Relaxed structures from a DFT study of As on Si's site next to Zn on Si's site in Si (Fd-3m)

They can include metastable forms, forms that only their symmetry keeps from distorting, and reference structures, such as a clean host or a free molecule. Many lattices were held, and may come from another functional. Learned potentials proposed many of the starting structures, and made any amorphous part.

A supercell with the defect (1 As, 214 Si and 1 Zn atoms, net moment 1 μB), relaxed in HSE06:
216
Lattice="16.3327 0 0 0 0 16.3327 0 -16.3327 0" pbc="T T T"
Si 0.682 -15.652 0.684
Si 6.124 -15.653 0.676
Si 11.568 -15.652 0.686
Si 3.404 -12.932 0.676
Si 8.846 -12.93 0.681
Si 14.291 -12.931 0.686
Si 0.681 -10.207 0.68
Si 6.125 -10.208 0.68
Si 11.569 -10.207 0.683
Si 3.403 -7.484 0.678
Si 8.847 -7.485 0.681
Si 14.291 -7.482 0.682
Si 0.681 -4.764 0.682
Si 6.124 -4.763 0.679
Si 11.569 -4.764 0.684
Si 3.403 -2.042 0.681
Si 8.848 -2.041 0.679
Si 14.291 -2.043 0.685
Si 4.766 -14.292 2.038
Si 10.209 -14.291 2.044
Si 15.653 -14.293 2.046
Si 2.044 -11.564 2.031
Si 7.486 -11.569 2.041
Si 12.93 -11.57 2.044
Si 4.765 -8.844 2.039
Si 10.209 -8.847 2.043
Si 15.652 -8.85 2.038
Si 2.044 -6.124 2.041
Si 7.486 -6.124 2.041
Si 12.932 -6.122 2.046
Si 4.765 -3.403 2.041
Si 10.21 -3.403 2.045
Si 15.656 -3.401 2.045
Si 2.044 -0.681 2.044
Si 7.493 -0.679 2.035
Si 12.933 -0.68 2.047
Si 8.852 -15.652 3.404
Si 14.299 -15.659 3.412
Si 3.407 -15.649 3.401
Si 0.684 -12.916 3.388
Si 6.128 -12.932 3.4
Si 11.572 -12.932 3.405
Si 3.407 -10.209 3.396
Si 8.848 -10.208 3.403
Si 14.292 -10.209 3.404
Si 0.685 -7.495 3.394
Si 6.126 -7.485 3.402
Si 11.571 -7.484 3.405
Si 3.402 -4.76 3.406
Si 8.848 -4.763 3.404
Si 14.298 -4.762 3.409
Si 0.685 -2.043 3.408
Si 6.136 -2.039 3.39
Si 11.575 -2.041 3.409
Si 2.044 -14.268 4.743
Si 4.781 -0.684 4.746
Si 7.489 -14.292 4.762
Si 12.935 -14.295 4.766
Si 4.769 -11.567 4.758
Si 10.21 -11.57 4.763
Si 15.655 -11.573 4.764
Si 2.045 -8.853 4.758
Si 7.489 -8.844 4.762
Si 12.932 -8.848 4.765
Si 4.764 -6.125 4.762
Si 10.211 -6.123 4.765
Si 15.659 -6.14 4.753
Si 2.05 -3.396 4.773
Si 7.486 -3.402 4.762
Si 12.943 -3.399 4.776
Si 10.213 -0.682 4.769
Si 15.67 -0.678 4.778
Si 11.58 -15.655 6.133
Si 0.717 -15.632 6.107
Si 6.126 -15.649 6.121
Si 3.41 -12.925 6.118
Si 8.851 -12.932 6.123
Si 14.293 -12.936 6.131
Si 0.683 -10.209 6.123
Si 6.132 -10.21 6.121
Si 11.569 -10.207 6.125
Si 3.408 -7.496 6.119
Si 8.849 -7.484 6.125
Si 14.293 -7.485 6.126
Si 0.687 -4.782 6.115
Si 6.121 -4.761 6.126
Si 11.575 -4.763 6.13
Si 3.414 -2.011 6.112
Si 8.847 -2.042 6.125
Si 14.328 -2.051 6.151
Si 4.783 -14.269 7.484
Si 10.209 -14.294 7.486
Si 15.673 -14.297 7.483
Si 2.046 -11.569 7.482
Si 7.497 -11.565 7.483
Si 12.931 -11.569 7.486
Si 4.77 -8.854 7.482
Si 10.204 -8.85 7.485
Si 15.652 -8.851 7.484
Si 2.049 -6.14 7.479
Si 7.486 -6.124 7.484
Si 12.914 -6.145 7.49
Si 15.645 -3.487 7.486
Si 4.752 -3.396 7.478
Si 10.207 -3.404 7.486
Si 7.482 -0.681 7.483
Si 12.945 -0.694 7.497
Si 2.069 -0.647 7.453
Si 8.843 -15.654 8.845
Si 3.419 -15.635 8.81
Si 0.681 -12.922 8.846
Si 6.138 -12.917 8.843
Si 11.557 -12.918 8.845
Si 3.405 -10.209 8.845
Si 8.848 -10.207 8.846
Si 14.289 -10.207 8.848
Si 0.682 -7.491 8.845
Si 6.133 -7.496 8.843
Si 3.412 -4.783 8.843
Si 8.845 -4.763 8.847
Si 14.281 -4.794 8.847
Zn 0.74 -2.032 8.791
Si 6.119 -2.043 8.843
Si 11.566 -2.042 8.849
Si 14.257 -15.605 8.854
Si 11.558 -7.498 8.85
Si 2.044 -14.298 10.186
Si 7.481 -14.293 10.206
Si 12.908 -14.264 10.224
Si 4.762 -11.573 10.206
Si 10.2 -11.566 10.211
Si 15.652 -11.565 10.209
Si 2.043 -8.851 10.207
Si 7.49 -8.851 10.208
Si 12.924 -8.852 10.211
Si 4.775 -6.14 10.202
Si 10.208 -6.122 10.208
Si 15.647 -6.143 10.214
Si 2.037 -3.488 10.214
Si 7.482 -3.401 10.205
Si 12.934 -3.404 10.199
Si 4.747 -0.68 10.19
Si 10.203 -0.681 10.209
As 15.63 -0.665 10.228
Si 3.375 -2.053 11.532
Si 6.115 -15.66 11.561
Si 0.673 -15.605 11.604
Si 11.557 -15.649 11.573
Si 3.396 -12.937 11.566
Si 8.84 -12.932 11.569
Si 14.285 -12.913 11.575
Si 0.68 -10.207 11.571
Si 6.122 -10.209 11.567
Si 11.562 -10.207 11.572
Si 3.401 -7.486 11.567
Si 8.845 -7.482 11.569
Si 14.286 -7.497 11.574
Si 0.683 -4.796 11.581
Si 6.119 -4.762 11.563
Si 11.573 -4.759 11.572
Si 8.843 -2.043 11.569
Si 14.251 -2.037 11.609
Si 4.76 -14.295 12.924
Si 10.201 -14.288 12.935
Si 2.041 -11.57 12.929
Si 7.482 -11.569 12.93
Si 12.922 -11.562 12.939
Si 15.649 -8.853 12.936
Si 4.763 -8.848 12.929
Si 10.204 -8.843 12.932
Si 2.037 -6.146 12.947
Si 7.482 -6.122 12.928
Si 12.93 -6.126 12.93
Si 4.751 -3.4 12.917
Si 10.205 -3.402 12.93
Si 15.663 -3.405 12.925
Si 2.031 -0.694 12.915
Si 7.48 -0.681 12.927
Si 15.636 -14.265 12.953
Si 12.905 -0.668 12.954
Si 3.394 -15.656 14.28
Si 8.841 -15.654 14.292
Si 14.287 -15.648 14.303
Si 0.682 -12.919 14.302
Si 6.122 -12.933 14.288
Si 11.565 -12.93 14.295
Si 3.402 -10.208 14.29
Si 8.845 -10.207 14.291
Si 14.288 -10.207 14.299
Si 0.677 -7.498 14.302
Si 6.123 -7.483 14.289
Si 11.568 -7.484 14.293
Si 3.398 -4.763 14.286
Si 8.844 -4.763 14.29
Si 14.289 -4.761 14.288
Si 0.678 -2.042 14.294
Si 6.118 -2.042 14.285
Si 11.557 -2.045 14.303
Si 2.04 -14.295 15.649
Si 4.764 -11.57 15.649
Si 4.763 -6.123 15.65
Si 7.483 -3.403 15.65
Si 4.758 -0.682 15.646
Si 7.484 -14.291 15.651
Si 12.925 -14.288 15.66
Si 10.206 -11.568 15.655
Si 15.649 -11.566 15.661
Si 2.042 -8.851 15.657
Si 7.484 -8.846 15.651
Si 12.928 -8.843 15.657
Si 10.207 -6.124 15.653
Si 15.653 -6.123 15.652
Si 2.042 -3.404 15.653
Si 12.929 -3.403 15.655
Si 10.203 -0.678 15.657
Si 15.651 -0.68 15.657
